Relaxed surfaces of NiZnGaIr2Ge2 (P4/nmm)

Miller indices refer to the conventional cell with roughly a = 4.2 Å, c = 11.4 Å. A slab's termination, or an adsorbate's site, needn't be the most stable one. Unless it was free, the lattice is the bulk crystal's, which may come from another functional.

A (001) slab (2 Ga, 4 Ge, 4 Ir, 2 Ni and 2 Zn atoms), relaxed in r2SCAN:
14
Lattice="4.2129 0 0 0 4.2129 0 0 0 23.2193" pbc="T T F"
Ge 0 2.106 6.994
Ge 2.106 0 7.088
Ir 0 0 8.672
Ir 2.106 2.106 8.672
Zn 2.106 0 10.248
Ga 0 2.106 10.208
Ni 0 0 11.61
Ni 2.106 2.106 11.61
Ga 2.106 0 13.012
Zn 0 2.106 12.972
Ir 0 0 14.547
Ir 2.106 2.106 14.547
Ge 0 2.106 16.132
Ge 2.106 0 16.225

A (001) slab with H added as an adsorbate (8 Ga, 16 Ge, 1 H, 16 Ir, 8 Ni and 8 Zn atoms), relaxed in r2SCAN with the first 32 atoms held:
57
Lattice="8.4258 0 0 0 8.4258 0 0 0 23.2193" pbc="T T F"
Ge 0 2.106 5.744
Ge 4.213 2.106 5.744
Ge 0 6.319 5.744
Ge 4.213 6.319 5.744
Ge 2.106 0 5.838
Ge 6.319 0 5.838
Ge 2.106 4.213 5.838
Ge 6.319 4.213 5.838
Ir 0 0 7.422
Ir 4.213 0 7.422
Ir 2.106 2.106 7.422
Ir 6.319 2.106 7.422
Ir 0 4.213 7.422
Ir 4.213 4.213 7.422
Ir 2.106 6.319 7.422
Ir 6.319 6.319 7.422
Zn 2.106 0 8.998
Zn 6.319 0 8.998
Ga 0 2.106 8.958
Ga 4.213 2.106 8.958
Zn 2.106 4.213 8.998
Zn 6.319 4.213 8.998
Ga 0 6.319 8.958
Ga 4.213 6.319 8.958
Ni 0 0 10.36
Ni 4.213 0 10.36
Ni 2.106 2.106 10.36
Ni 6.319 2.106 10.36
Ni 0 4.213 10.36
Ni 4.213 4.213 10.36
Ni 2.106 6.319 10.36
Ni 6.319 6.319 10.36
Zn 0 2.106 11.692
Zn 4.213 2.106 11.71
Zn 0 6.319 11.71
Zn 4.213 6.319 11.715
Ga 2.102 0.005 11.753
Ga 6.324 0.005 11.753
Ga 2.102 4.208 11.753
Ga 6.324 4.208 11.753
Ir 4.213 0.003 13.289
Ir 2.117 2.106 13.323
Ir 6.309 2.106 13.323
Ir 0 4.223 13.323
Ir 4.213 4.21 13.289
Ir 2.103 6.319 13.289
Ir 6.323 6.319 13.289
Ir 0 8.415 13.323
Ge 0 2.106 14.64
Ge 4.213 2.106 14.909
Ge 0 6.319 14.909
Ge 4.213 6.319 14.878
Ge 2.151 4.258 14.98
Ge 6.274 4.258 14.98
Ge 2.151 8.381 14.98
Ge 6.274 8.381 14.98
H 0 2.106 16.172

A (001) slab with CO added as an adsorbate (1 C, 8 Ga, 16 Ge, 16 Ir, 8 Ni, 1 O and 8 Zn atoms), relaxed in r2SCAN with the first 32 atoms held:
58
Lattice="8.4258 0 0 0 8.4258 0 0 0 23.2193" pbc="T T F"
Ge 0 2.106 5.744
Ge 4.213 2.106 5.744
Ge 0 6.319 5.744
Ge 4.213 6.319 5.744
Ge 2.106 0 5.838
Ge 6.319 0 5.838
Ge 2.106 4.213 5.838
Ge 6.319 4.213 5.838
Ir 0 0 7.422
Ir 4.213 0 7.422
Ir 2.106 2.106 7.422
Ir 6.319 2.106 7.422
Ir 0 4.213 7.422
Ir 4.213 4.213 7.422
Ir 2.106 6.319 7.422
Ir 6.319 6.319 7.422
Zn 2.106 0 8.998
Zn 6.319 0 8.998
Ga 0 2.106 8.958
Ga 4.213 2.106 8.958
Zn 2.106 4.213 8.998
Zn 6.319 4.213 8.998
Ga 0 6.319 8.958
Ga 4.213 6.319 8.958
Ni 0 0 10.36
Ni 4.213 0 10.36
Ni 2.106 2.106 10.36
Ni 6.319 2.106 10.36
Ni 0 4.213 10.36
Ni 4.213 4.213 10.36
Ni 2.106 6.319 10.36
Ni 6.319 6.319 10.36
Ga 6.293 0.009 11.74
Zn 4.239 2.094 11.71
Zn 8.409 2.124 11.693
Ga 2.098 4.239 11.739
Zn 0.013 6.293 11.711
Zn 4.205 6.327 11.73
Ga 2.121 8.412 11.708
Ga 6.325 4.208 11.758
Ir 2.127 2.118 13.231
Ir 8.416 8.407 13.232
Ir 4.211 4.205 13.28
Ir 6.328 6.323 13.28
Ir 6.303 2.108 13.359
Ir -0.001 4.229 13.36
Ir 2.109 6.306 13.358
Ir 4.226 8.423 13.359
Ge 0.033 2.074 14.641
Ge 2.065 0.04 14.697
Ge 4.268 6.267 14.927
Ge 4.207 2.157 14.95
Ge 2.161 4.221 14.991
Ge 6.261 4.272 14.983
Ge 8.377 6.328 14.951
Ge 6.316 8.374 14.992
C 1.025 1.087 16.304
O 1.014 1.108 17.462

A (001) slab with CO added as an adsorbate (1 C, 8 Ga, 16 Ge, 16 Ir, 8 Ni, 1 O and 8 Zn atoms), relaxed in r2SCAN with the first 32 atoms held:
58
Lattice="8.4258 0 0 0 8.4258 0 0 0 23.2193" pbc="T T F"
Ge 0 2.106 5.744
Ge 4.213 2.106 5.744
Ge 0 6.319 5.744
Ge 4.213 6.319 5.744
Ge 2.106 0 5.838
Ge 6.319 0 5.838
Ge 2.106 4.213 5.838
Ge 6.319 4.213 5.838
Ir 0 0 7.422
Ir 4.213 0 7.422
Ir 2.106 2.106 7.422
Ir 6.319 2.106 7.422
Ir 0 4.213 7.422
Ir 4.213 4.213 7.422
Ir 2.106 6.319 7.422
Ir 6.319 6.319 7.422
Zn 2.106 0 8.998
Zn 6.319 0 8.998
Ga 0 2.106 8.958
Ga 4.213 2.106 8.958
Zn 2.106 4.213 8.998
Zn 6.319 4.213 8.998
Ga 0 6.319 8.958
Ga 4.213 6.319 8.958
Ni 0 0 10.36
Ni 4.213 0 10.36
Ni 2.106 2.106 10.36
Ni 6.319 2.106 10.36
Ni 0 4.213 10.36
Ni 4.213 4.213 10.36
Ni 2.106 6.319 10.36
Ni 6.319 6.319 10.36
Zn 0 2.106 11.661
Zn 4.213 2.106 11.699
Ga 2.115 4.222 11.749
Ga 6.311 4.222 11.749
Zn 0 6.319 11.699
Zn 4.213 6.319 11.733
Ga 2.115 8.417 11.749
Ga 6.311 8.417 11.749
Ir 4.213 0.004 13.321
Ir 2.141 2.106 13.297
Ir 6.285 2.106 13.297
Ir 0 4.247 13.297
Ir 4.213 4.209 13.321
Ir 2.102 6.319 13.321
Ir 6.323 6.319 13.321
Ir 0 8.391 13.297
Ge 0 2.106 14.456
Ge 4.213 2.106 14.948
Ge 0 6.319 14.948
Ge 4.213 6.319 14.915
Ge 2.151 4.257 14.984
Ge 6.275 4.257 14.984
Ge 2.151 8.382 14.984
Ge 6.275 8.382 14.984
C 0 2.106 16.535
O 0 2.106 17.665
